Relaxed surfaces of Si3N4 (R-3)

Miller indices refer to the conventional cell with roughly a = 22.7 Å, c = 2.9 Å. A slab's termination, or an adsorbate's site, needn't be the most stable one. Unless it was free, the lattice is the bulk crystal's, which may come from another functional.

A (11-20) slab (24 N and 18 Si atoms), relaxed in r2SCAN with the first 18 atoms held:
42
Lattice="2.859 0 0 0.953 13.2331 0 0 0 25.1766" pbc="T T F"
Si 3.222 9.309 10.458
N 0.553 2.211 10.671
N 3.259 11.028 10.667
Si 0.378 3.918 10.892
N 1.863 4.408 11.767
N 2.816 8.667 12.04
N 2.133 0.199 12.09
Si 0.7 1.165 12.057
Si 3.112 11.706 12.266
Si 1.331 8.155 12.901
Si 2.269 5.457 13.114
N 0.898 6.461 13.096
N 1.679 11.251 13.12
N 0.726 2.181 13.464
Si 2.159 2.693 14.285
N 2.306 4.416 14.497
N 1.506 8.817 14.49
Si 1.653 10.541 14.703
N 1.889 5.629 7.279
Si 3.316 6.617 7.316
N 3.263 8.252 7.29
Si 1.727 9.423 7.972
N 3.132 10.598 8.007
N 1.994 2.385 8.281
Si 1.915 4.167 8.411
Si 0.589 1.59 9.013
N 1.665 13.047 9.012
Si 3.12 11.949 9.148
N 0.478 4.554 9.276
N 1.775 8.814 9.633
N 3.062 10.986 15.521
N 2.281 2.092 15.914
Si 1.384 7.897 16
Si 2.475 5.026 16.161
N 2.753 6.815 16.16
Si 0.862 2.46 16.794
N 0.998 4.257 16.901
N 1.536 9.273 17.172
Si 2.992 10.336 17.167
Si 2.228 0.058 17.986
N 0.805 1.072 17.965
N 3.06 11.716 18.132

A (02-21) slab (96 N and 72 Si atoms), relaxed in r2SCAN:
168
Lattice="13.3696 0 0 -6.2772 11.8044 0 0 0 24.9641" pbc="T T F"
N 3.575 8.471 6.587
N 6.342 1.332 7.181
N 6.397 8.332 7.159
Si 4.876 9.172 7.221
N 4.817 5.546 7.515
N -4.708 10.446 7.452
Si 5.985 6.66 7.614
Si 2.279 8.255 7.58
N 9.318 1.854 7.76
N 0.518 5.418 7.755
N 0.934 9.126 7.789
Si 4.94 1.56 7.921
N 9.208 4.753 7.913
N -1.681 3.456 8.033
Si 7.965 9.031 7.982
N 3.802 0.26 8.07
Si -1.008 5.019 8.064
N 9.166 7.625 8.141
Si 2.02 0.014 8.248
Si 7.665 1.321 8.189
N 4.854 10.572 8.209
Si 10.057 0.325 8.321
N 1.168 1.538 8.415
Si 9.887 3.334 8.41
N 2.145 11.576 8.452
Si -2.616 7.718 8.615
Si -0.633 2.164 8.762
Si 4.306 4.66 8.878
Si 8.67 5.968 8.857
N 7.029 6.469 8.935
N 2.562 7.218 8.947
N 4.7 2.89 8.999
Si 1.579 5.764 9.011
N -1.693 6.355 8.998
Si 1.211 10.235 8.99
N 2.587 4.344 9.109
N 11.452 1.102 9.231
Si -1.954 10.798 9.16
N -2.005 9.067 9.358
Si 1.788 2.833 9.558
N 7.344 9.514 9.577
Si 5.663 9.947 9.705
N -0.281 10.891 9.681
N 7.078 1.925 9.861
N 4.947 8.362 9.889
N 0.138 3.051 10.001
N -3.696 11.178 10.142
N 9.553 3.078 10.217
Si 6.024 6.945 10.241
Si 3.185 8.256 10.232
N 4.906 5.62 10.3
N 2.234 9.75 10.395
Si 5.483 2.341 10.461
N 9.231 5.761 10.555
N 0.827 6.016 10.6
Si -0.893 6.075 10.597
Si -4.823 9.847 10.748
Si 11.04 0.77 10.871
N 4.728 0.845 11.04
Si 8.355 2.046 10.951
N 9.318 0.603 11.138
N 2.414 2.235 11.084
N -1.635 4.61 11.106
N -3.822 8.472 11.147
Si -2.102 8.682 11.124
N 5.402 10.979 11.067
Si 10.037 4.355 11.177
Si 3.045 0.663 11.33
Si -0.584 11.232 11.327
Si -0.638 3.245 11.476
N 7.14 7.196 11.576
Si 8.852 6.969 11.656
N -1.256 7.303 11.722
Si 2.265 10.939 11.716
N 5.293 3.461 11.817
N 3.056 7.671 11.836
Si 4.614 5.065 11.869
Si 1.96 6.314 11.916
N 11.826 1.843 11.984
N 2.909 4.894 12.082
N -1.515 9.951 12.073
N 7.815 10.323 12.23
Si 2.203 3.363 12.415
N 0.694 11.4 12.401
Si 6.113 10.476 12.549
N 7.621 2.44 12.563
N 0.5 3.516 12.734
N 9.83 3.888 12.891
N 5.406 8.946 12.882
N 2.766 0.192 12.98
Si 6.355 7.525 13.048
N 5.259 6.168 13.128
Si 3.701 8.775 13.095
N 3.022 10.378 13.147
Si 6.051 2.9 13.248
N 9.571 6.537 13.242
Si -0.537 6.871 13.308
N 1.175 6.644 13.388
Si -4.416 10.595 13.488
Si 11.547 1.372 13.634
Si 8.899 2.607 13.637
N 5.275 1.432 13.826
Si 10.418 5.158 13.84
N -1.233 5.367 13.817
Si -1.722 9.484 13.787
N 9.864 1.19 13.924
N 2.914 2.861 13.897
N -3.419 9.23 13.858
N 5.901 11.604 13.88
Si -0.04 11.794 14.013
Si 3.553 1.265 14.093
Si -0.232 3.993 14.216
N 7.488 7.824 14.364
Si 9.208 7.765 14.367
N -0.916 8.079 14.409
Si 2.832 11.499 14.503
N 6.081 4.09 14.57
Si 5.13 5.583 14.732
Si 2.291 6.895 14.723
N 3.409 8.219 14.664
N -1.238 10.762 14.747
N -1.359 2.661 14.822
N -5.193 10.788 14.963
N 7.514 0.11 15.103
N 3.368 5.478 15.075
N 8.596 2.949 15.283
Si 2.652 3.892 15.259
N 0.971 4.325 15.387
Si 6.527 11.006 15.406
N 10.32 4.773 15.606
N 3.14 0.933 15.733
Si 10.269 3.042 15.804
N 5.728 9.495 15.855
Si 7.105 3.605 15.974
N 5.753 6.621 16.017
N 1.287 7.371 16.029
N -3.361 7.485 15.966
Si 6.736 8.076 15.953
N 3.615 10.95 15.965
Si -0.355 7.872 16.107
Si 4.01 9.18 16.087
Si -4.422 11.675 16.202
Si -2.438 6.121 16.349
N 0.055 0.497 16.549
N 6.17 2.263 16.512
Si 4.535 1.71 16.643
Si -1.572 10.506 16.554
Si -0.797 2.022 16.716
Si 6.927 0.714 16.775
N 3.461 3.268 16.755
N -0.851 6.214 16.823
N 10.791 1.776 16.894
Si -4.047 8.82 16.9
N -3.373 10.384 16.931
Si 9.652 0.475 17.043
Si 0.35 4.809 16.982
N -0.893 9.087 17.051
N 5.274 0.181 17.204
N 7.381 4.713 17.175
N 7.797 8.422 17.209
Si 6.036 5.584 17.384
Si 2.33 7.179 17.35
N 3.498 8.293 17.449
N -0.347 3.393 17.512
Si 3.439 4.668 17.743
N 8.25 0.703 17.783
N 1.919 5.507 17.805
N 4.74 5.368 18.378

A (24-61) slab (120 N and 90 Si atoms), relaxed in r2SCAN:
210
Lattice="13.3696 0 0 -5.4621 14.262 0 0 0 26.1186" pbc="T T F"
N 6.859 4.195 7.089
N 3.353 7.546 7.315
Si 5.016 7.75 7.513
Si 5.309 4.507 7.658
N -2.521 12.475 7.7
N 3.442 4.728 7.808
N 5.746 9.161 7.799
Si -4.116 12.976 7.855
N 5.533 6.265 8.067
N 0.577 0.123 8.249
N 2.478 1.959 8.156
Si 2.237 8.446 8.243
Si -0.967 12.936 8.241
N -2.251 9.717 8.312
N 1.35 9.879 8.298
N 4.959 2.979 8.395
N 9.436 3.347 8.392
Si 7.878 4.181 8.367
Si 11.104 3.488 8.501
Si 2.938 6.192 8.463
N 8.6 11.563 8.48
Si 12.283 0.401 8.627
Si -0.449 9.834 8.617
N 3.694 11.91 8.607
N 5.241 0.096 8.662
N 9.327 0.607 8.719
Si 3.301 3.249 8.707
N 1.399 6.98 8.697
N -1.339 4.761 8.816
Si -3.098 11.027 8.84
N 12 2.035 8.92
N 6.15 13.184 8.895
N 9.912 7.153 9.04
N -0.353 11.584 9.031
Si 5.824 1.83 9.191
Si 2.69 10.812 9.244
Si 4.308 13.329 9.199
Si 1.807 1.007 9.251
N -0.695 8.343 9.363
Si 5.5 9.355 9.428
Si 8.934 2.012 9.473
N 7.768 5.529 9.457
Si -2.426 8.303 9.475
Si 6.226 6.269 9.636
N 3.527 9.213 9.633
Si 7.283 12.01 9.609
N 7.277 2.738 9.693
Si 0.371 7.275 10.088
N -2.628 13.987 10.094
Si 9.077 6.338 10.196
N 3.424 6.457 10.157
N 6.266 10.777 10.242
N 6.034 7.898 10.297
Si -0.912 14.228 10.314
Si -1.604 5.019 10.442
N 3.037 3.659 10.459
N -2.833 11.235 10.54
N 1.004 1.778 10.565
Si -0.666 2.157 10.59
N 5.515 4.967 10.597
N 5.203 1.442 10.727
N 2.016 11.489 10.701
Si 0.333 11.603 10.659
N 8.319 12.849 10.831
N 10.087 5.083 10.906
Si 3.096 7.986 10.892
N 4.217 13.516 10.991
N 9.566 2.284 11.096
Si 3.852 5.061 11.052
N -0.664 6.32 11.106
Si -3.334 12.735 11.113
N 1.411 8.143 11.163
N 11.992 0.754 11.317
N -2.729 8.654 11.256
N -0.057 13.124 11.303
N -0.97 3.632 11.356
Si 6.532 3.819 11.353
Si 2.168 2.623 11.527
N -0.368 10.274 11.496
N 8.327 7.315 11.562
Si 10.262 0.778 11.664
Si -2.083 10.108 11.697
Si 3.239 12.295 11.683
Si 9.392 3.891 11.919
Si 6.734 7.925 11.871
Si 5.933 11.003 11.965
Si 7.522 13.772 12.042
N 4.223 10.983 12.22
N 7.77 4.443 12.316
Si 0.672 9.116 12.348
N 3.202 1.466 12.379
Si 4.93 1.642 12.376
N 3.821 8.194 12.429
Si 9.578 7.969 12.487
N 6.561 9.537 12.618
N 5.578 3.143 12.699
N 3.557 5.369 12.746
N 6.541 12.522 12.733
N -2.602 12.898 12.696
N 1.433 3.539 12.785
Si -1.083 6.671 12.771
Si 0.763 13.287 12.833
Si -0.282 3.763 12.931
N 6.023 6.718 12.919
N 2.486 13.176 12.981
N 0.775 0.299 13.137
N 10.607 6.757 13.199
Si 3.543 9.712 13.188
Si 2.498 0.188 13.286
Si 4.344 6.804 13.348
N 1.828 9.936 13.333
N 5.862 0.577 13.423
N 10.089 0.953 13.386
N -0.297 8.106 13.373
N -2.317 10.332 13.42
N 10.07 3.938 13.501
Si 7.053 5.506 13.631
N -0.56 5.281 13.69
Si -1.669 11.833 13.743
N 0.058 12.009 13.739
Si 2.589 4.36 13.771
N 8.86 9.032 13.803
N 12.407 2.492 13.899
Si 3.646 13.965 14.076
Si 10.697 2.472 14.153
Si 9.896 5.55 14.247
Si 7.239 9.584 14.199
Si 0.022 1.18 14.436
Si 5.344 3.368 14.421
Si 6.368 12.697 14.455
N 3.629 3.201 14.622
N 8.303 6.16 14.556
Si 1.093 10.852 14.592
N 3.317 0.351 14.816
Si -3.271 9.656 14.765
N 4.231 9.844 14.763
N 4.638 12.721 14.802
N 5.989 4.821 14.863
Si 6.594 0.74 15.005
N 1.849 5.332 14.955
N 3.924 7.155 15.013
N 7.064 11.191 15.023
Si -0.591 8.414 15.067
N 6.951 14.221 15.128
Si 0.165 5.489 15.227
N 6.543 8.393 15.213
N 8.311 0.626 15.287
N 1.244 1.986 15.418
N -1.943 12.034 15.392
Si 2.928 1.873 15.46
N -2.254 8.509 15.521
Si 3.927 11.318 15.528
N 6.093 2.24 15.579
N 2.257 11.697 15.554
Si 4.864 8.456 15.676
N 0.223 9.816 15.66
N 10.596 5.578 15.822
Si -1.29 13.509 15.804
N 10.364 2.698 15.877
Si 7.553 7.137 15.923
Si 2.889 6.2 16.03
N -0.163 7.018 15.961
N 0.426 13.75 16.025
N -4.016 10.737 16.426
Si 9.347 1.466 16.509
N -0.267 4.262 16.486
Si 10.404 7.206 16.483
Si 5.687 5.172 16.644
Si 7.696 11.463 16.645
Si 11.13 4.12 16.691
N 8.863 7.946 16.661
N 3.955 5.132 16.755
Si 12.323 0.146 16.919
Si 0.571 2.663 16.874
Si -2.564 11.645 16.928
Si 1.454 12.468 16.867
N 3.614 1.891 17.088
N 6.718 6.322 17.079
N 10.48 0.291 17.223
N 4.63 11.44 17.198
Si 6.359 2.448 17.278
N 4.6 8.714 17.303
N 1.861 6.495 17.421
Si -0.04 10.226 17.411
N 7.303 12.869 17.399
N -0.434 1.565 17.511
Si 3.709 3.641 17.502
Si 4.347 13.074 17.492
N -1.981 13.379 17.456
N 8.031 1.912 17.639
Si 5.526 9.988 17.618
Si 0.323 7.283 17.655
N 7.194 10.128 17.727
N -1.699 10.496 17.724
N 1.91 3.596 17.821
N 5.512 3.759 17.806
Si 8.752 9.295 17.752
Si 4.228 0.539 17.877
Si 1.024 5.03 17.875
N 2.684 13.352 17.869
N 0.783 11.516 17.963
N -2.272 7.21 18.052
Si 7.376 0.499 18.263
N 10.884 4.314 18.319
N -0.181 8.747 18.311
N 5.782 1 18.419
Si -2.048 8.969 18.461
Si -1.755 5.725 18.606
N -0.092 5.929 18.803
N 9.771 9.28 19.03
